Relaxed structures: P42/mnm MgF2(110) on F-43m LiAlGe(110)

4 cells of MgF2(110) on 3 of LiAlGe(110), with [001] along [001]; the film is strained by −1.7% and −2.7% in the plane and +0.8% along its normal. The learned potential PET-MAD placed the film on the substrate, for up to three pairs of terminations. DFT then relaxed up to 6 Å on each side of the interface, with the rest of the substrate held and the rest of the film rigid, and the same atoms of each slab alone.

The interface (33 Al, 96 F, 33 Ge, 33 Li and 48 Mg atoms), relaxed in r2SCAN+rVV10:
243
Lattice="0 5.9513 0 -12.6245 0 0 0 0 56" pbc="T T F"
Li -8.417 5.789 6.853
Li -4.209 5.789 6.853
Li -0.001 5.789 6.853
Ge -10.521 1.437 7.074
Ge -6.313 1.437 7.074
Ge -2.105 1.437 7.074
Al -8.417 2.587 7.633
Al -4.209 2.587 7.633
Al -0.001 2.587 7.633
Al -10.52 0.063 9.218
Al -6.312 0.063 9.218
Al -2.104 0.063 9.218
Li -10.52 3.006 9.319
Li -6.312 3.006 9.319
Li -2.104 3.006 9.319
Ge -8.416 4.513 9.26
Ge -4.208 4.513 9.26
Ge 0 4.513 9.26
Ge -10.52 1.478 11.403
Ge -6.312 1.478 11.403
Ge -2.104 1.478 11.403
Al -8.416 2.965 11.376
Al -4.208 2.965 11.376
Al 0 2.965 11.376
Li -8.416 5.945 11.386
Li -4.208 5.945 11.386
Li 0.001 5.945 11.386
Al -10.521 0 13.486
Al -6.312 0 13.486
Al -2.104 0 13.486
Li -10.521 2.976 13.486
Li -6.312 2.976 13.486
Li -2.104 2.976 13.486
Ge -8.416 4.463 13.486
Ge -4.208 4.463 13.486
Ge 0 4.463 13.486
Li -8.416 0 15.59
Li -4.208 0 15.59
Li 0 0 15.59
Ge -10.521 1.488 15.59
Ge -6.312 1.488 15.59
Ge -2.104 1.488 15.59
Al -8.416 2.976 15.59
Al -4.208 2.976 15.59
Al 0 2.976 15.59
Al -10.521 0 17.694
Al -6.312 0 17.694
Al -2.104 0 17.694
Li -10.521 2.976 17.694
Li -6.312 2.976 17.694
Li -2.104 2.976 17.694
Ge -8.416 4.463 17.694
Ge -4.208 4.463 17.694
Ge 0 4.463 17.694
Li -8.416 0 19.798
Li -4.208 0 19.798
Li 0 0 19.798
Ge -10.521 1.488 19.798
Ge -6.312 1.488 19.798
Ge -2.104 1.488 19.798
Al -8.416 2.976 19.798
Al -4.208 2.976 19.798
Al 0 2.976 19.798
Al -10.521 0 21.902
Al -6.312 0 21.902
Al -2.104 0 21.902
Li -10.521 2.976 21.902
Li -6.312 2.976 21.902
Li -2.104 2.976 21.902
Ge -8.416 4.463 21.902
Ge -4.208 4.463 21.902
Ge 0 4.463 21.902
Li -12.621 0.05 23.934
Al -12.621 2.926 23.949
Ge -10.482 1.481 23.964
Ge -2.136 1.481 23.958
Al -8.381 2.975 24.047
Al -4.239 2.975 24.045
Ge -6.31 1.473 24.079
Li -8.383 5.916 24.057
Li -4.236 5.918 24.053
Ge -12.618 4.502 25.94
Al -2.091 0.004 26.039
Li -10.468 2.998 26.016
Li -2.145 3.002 26.003
Al -10.526 0.006 26.052
Al -6.303 0.046 26.309
Li -6.305 2.958 26.267
Ge -8.404 4.485 26.267
Ge -4.209 4.486 26.258
Al -12.62 2.719 27.635
Ge -10.661 1.415 28.126
Ge -1.958 1.42 28.098
Li -0.004 5.805 28.079
Al -8.535 2.722 28.183
Al -4.068 2.729 28.171
Ge -6.295 1.477 28.535
Li -8.528 5.905 28.491
Li -4.063 5.903 28.491
F -9.044 3.152 30.034
F -3.511 3.158 30.025
F -9.094 0.017 30.217
F -3.469 0.007 30.213
F -11.325 4.543 31.212
F -1.186 4.547 31.178
Mg -9.388 1.561 31.333
Mg -3.124 1.56 31.305
F -1.187 1.593 31.346
Mg -12.562 0.103 31.405
Mg -6.252 0.128 31.379
F -11.32 1.598 31.39
Mg -12.57 3.067 31.432
Mg -9.371 4.55 31.436
Mg -3.14 4.548 31.429
Mg -6.253 3.044 31.529
F -7.453 4.539 31.488
F -5.055 4.54 31.547
F -7.51 1.598 31.644
F -4.999 1.598 31.657
F -9.518 0.084 32.725
F -2.972 0.088 32.713
F -2.987 3.048 32.664
F -9.498 3.055 32.678
F -12.572 0.068 33.365
F -6.267 0.078 33.42
F -12.576 3.084 33.378
F -6.268 3.074 33.468
Mg -9.417 0.087 34.695
Mg -3.093 0.088 34.687
Mg -12.568 1.574 34.7
F -10.672 1.578 34.703
F -8.174 1.573 34.696
Mg -6.257 1.566 34.701
F -4.339 1.574 34.682
F -1.84 1.577 34.71
Mg -9.412 3.059 34.686
Mg -3.097 3.058 34.679
F -10.669 4.544 34.705
F -8.176 4.549 34.685
F -4.336 4.548 34.669
F -1.844 4.544 34.709
Mg -12.569 4.551 34.721
Mg -6.256 4.56 34.714
F -12.566 0.086 36.006
F -6.254 0.086 36.006
F -12.566 3.062 36.006
F -6.254 3.062 36.006
F -9.409 0.086 36.68
F -3.096 0.086 36.68
F -9.409 3.062 36.68
F -3.096 3.062 36.68
Mg -12.565 0.087 37.978
Mg -6.252 0.087 37.978
F -11.316 1.572 37.977
Mg -9.409 1.574 37.978
F -7.502 1.577 37.979
F -5.004 1.572 37.977
Mg -3.096 1.574 37.978
F -1.189 1.577 37.979
Mg -12.565 3.063 37.978
Mg -6.252 3.063 37.978
F -11.316 4.548 37.977
F -5.004 4.548 37.977
Mg -9.409 4.55 37.978
F -7.502 4.553 37.979
Mg -3.096 4.55 37.978
F -1.189 4.553 37.979
F -9.41 0.086 39.276
F -3.098 0.086 39.276
F -9.41 3.062 39.276
F -3.098 3.062 39.276
F -12.565 0.086 39.95
F -6.253 0.086 39.95
F -12.565 3.062 39.95
F -6.253 3.062 39.95
Mg -9.409 0.087 41.248
Mg -3.096 0.087 41.248
Mg -12.565 1.574 41.248
F -10.658 1.577 41.249
F -8.16 1.572 41.246
Mg -6.253 1.574 41.248
F -4.345 1.577 41.249
F -1.848 1.572 41.246
Mg -9.409 3.063 41.248
Mg -3.096 3.063 41.248
F -8.16 4.548 41.246
F -1.848 4.548 41.246
Mg -12.565 4.55 41.248
F -10.658 4.553 41.249
Mg -6.253 4.55 41.248
F -4.345 4.553 41.249
F -12.566 0.086 42.545
F -6.254 0.086 42.545
F -12.566 3.062 42.545
F -6.254 3.062 42.545
F -9.409 0.086 43.219
F -3.096 0.086 43.219
F -9.409 3.062 43.219
F -3.096 3.062 43.219
F -11.312 1.574 44.534
Mg -9.409 1.574 44.48
F -7.506 1.573 44.533
F -5 1.574 44.534
Mg -3.096 1.574 44.48
F -1.194 1.573 44.533
F -11.312 4.549 44.534
F -7.506 4.549 44.533
F -5 4.549 44.534
F -1.194 4.549 44.533
Mg -9.409 4.55 44.48
Mg -3.096 4.55 44.48
Mg -12.565 0.086 44.576
Mg -6.253 0.086 44.576
Mg -12.565 3.062 44.576
Mg -6.253 3.062 44.576
F -9.406 0.086 45.791
F -3.093 0.086 45.791
F -9.406 3.062 45.791
F -3.093 3.062 45.791
F -12.567 0.087 46.559
F -6.255 0.087 46.559
F -12.567 3.063 46.559
F -6.255 3.063 46.559
Mg -9.409 0.087 47.692
Mg -3.096 0.087 47.692
Mg -9.409 3.063 47.692
Mg -3.096 3.063 47.692
F -10.612 1.574 47.917
F -8.205 1.575 47.932
F -4.3 1.574 47.917
F -1.892 1.575 47.932
F -10.612 4.55 47.917
F -4.3 4.55 47.917
F -8.205 4.551 47.932
F -1.892 4.551 47.932
Mg -12.564 1.577 47.985
Mg -6.252 1.577 47.985
Mg -12.564 4.553 47.985
Mg -6.252 4.553 47.985
F -12.564 0.089 49.154
F -6.251 0.089 49.154
F -12.564 3.064 49.154
F -6.251 3.064 49.154

The strained slab of P42/mnm MgF2(110) alone (96 F and 48 Mg atoms), relaxed in r2SCAN+rVV10:
144
Lattice="0 5.9513 0 -12.6245 0 0 0 0 33.6" pbc="T T F"
F -9.509 0.079 7.261
F -3.198 0.079 7.261
F -9.511 3.054 7.261
F -3.2 3.055 7.261
F -7.417 1.567 8.345
F -1.105 1.567 8.344
F -7.417 4.542 8.345
F -1.104 4.542 8.344
Mg -9.384 1.567 8.41
Mg -3.072 1.567 8.41
Mg -9.384 4.542 8.41
Mg -3.072 4.543 8.41
F -11.327 1.566 8.644
F -5.015 1.566 8.646
F -11.327 4.542 8.644
F -5.015 4.542 8.646
Mg -12.546 0.079 8.704
Mg -6.233 0.079 8.704
Mg -12.545 3.054 8.704
Mg -6.233 3.054 8.704
F -9.284 0.079 9.845
F -2.971 0.079 9.845
F -9.285 3.054 9.845
F -2.972 3.054 9.845
F -6.317 0.078 10.613
F -0.005 0.078 10.613
F -6.317 3.054 10.613
F -0.005 3.054 10.613
Mg -9.4 0.078 11.825
Mg -3.088 0.078 11.825
F -10.665 1.566 11.824
F -4.352 1.566 11.823
Mg -9.4 3.054 11.825
Mg -3.088 3.054 11.825
F -10.665 4.542 11.824
F -4.352 4.542 11.823
Mg -12.572 1.566 11.921
F -8.161 1.566 11.921
Mg -6.259 1.566 11.922
F -1.849 1.566 11.92
Mg -12.572 4.542 11.921
F -8.161 4.542 11.921
Mg -6.259 4.542 11.922
F -1.849 4.542 11.92
F -12.557 0.078 13.187
F -6.245 0.078 13.187
F -12.557 3.054 13.187
F -6.245 3.054 13.187
F -9.4 0.078 13.862
F -3.087 0.078 13.862
F -9.4 3.054 13.862
F -3.087 3.054 13.862
Mg -12.556 0.08 15.159
Mg -6.243 0.08 15.159
F -11.307 1.564 15.158
Mg -9.399 1.566 15.159
F -7.492 1.57 15.161
F -4.995 1.564 15.158
Mg -3.087 1.566 15.159
F -1.18 1.57 15.161
Mg -12.556 3.055 15.159
Mg -6.243 3.055 15.159
F -11.307 4.54 15.158
Mg -9.399 4.542 15.159
F -7.492 4.545 15.161
F -4.995 4.54 15.158
Mg -3.087 4.542 15.159
F -1.18 4.545 15.161
F -9.401 0.078 16.457
F -3.088 0.078 16.457
F -9.401 3.054 16.457
F -3.088 3.054 16.457
F -12.556 0.078 17.131
F -6.244 0.078 17.131
F -12.556 3.054 17.131
F -6.244 3.054 17.131
Mg -9.399 0.08 18.429
Mg -3.087 0.08 18.429
Mg -12.556 1.566 18.429
F -10.649 1.57 18.43
F -8.151 1.564 18.428
Mg -6.243 1.566 18.429
F -4.336 1.57 18.43
F -1.839 1.564 18.428
Mg -9.399 3.055 18.429
Mg -3.087 3.055 18.429
Mg -12.556 4.542 18.429
F -10.649 4.545 18.43
F -8.151 4.54 18.428
Mg -6.243 4.542 18.429
F -4.336 4.545 18.43
F -1.839 4.54 18.428
F -12.557 0.078 19.727
F -6.245 0.078 19.727
F -12.557 3.054 19.727
F -6.245 3.054 19.727
F -9.4 0.078 20.401
F -3.087 0.078 20.401
F -9.4 3.054 20.401
F -3.087 3.054 20.401
F -11.303 1.566 21.715
Mg -9.4 1.566 21.662
F -7.497 1.566 21.715
F -4.991 1.566 21.715
Mg -3.087 1.566 21.662
F -1.185 1.566 21.715
F -11.303 4.541 21.715
Mg -9.4 4.542 21.662
F -7.497 4.541 21.715
F -4.991 4.541 21.715
Mg -3.087 4.542 21.662
F -1.185 4.541 21.715
Mg -12.556 0.078 21.757
Mg -6.244 0.078 21.757
Mg -12.556 3.054 21.757
Mg -6.244 3.054 21.757
F -9.397 0.078 22.973
F -3.084 0.078 22.973
F -9.397 3.054 22.973
F -3.084 3.054 22.973
F -12.558 0.079 23.741
F -6.246 0.079 23.741
F -12.558 3.055 23.741
F -6.246 3.055 23.741
Mg -9.399 0.079 24.874
Mg -3.087 0.079 24.874
Mg -9.399 3.055 24.874
Mg -3.087 3.055 24.874
F -10.603 1.566 25.099
F -8.196 1.567 25.113
F -4.291 1.566 25.099
F -1.883 1.567 25.113
F -10.603 4.542 25.099
F -8.196 4.543 25.113
F -4.291 4.542 25.099
F -1.883 4.543 25.113
Mg -12.555 1.569 25.166
Mg -6.243 1.569 25.166
Mg -12.555 4.545 25.166
Mg -6.243 4.545 25.166
F -12.555 0.081 26.336
F -6.242 0.081 26.336
F -12.555 3.056 26.336
F -6.242 3.056 26.336
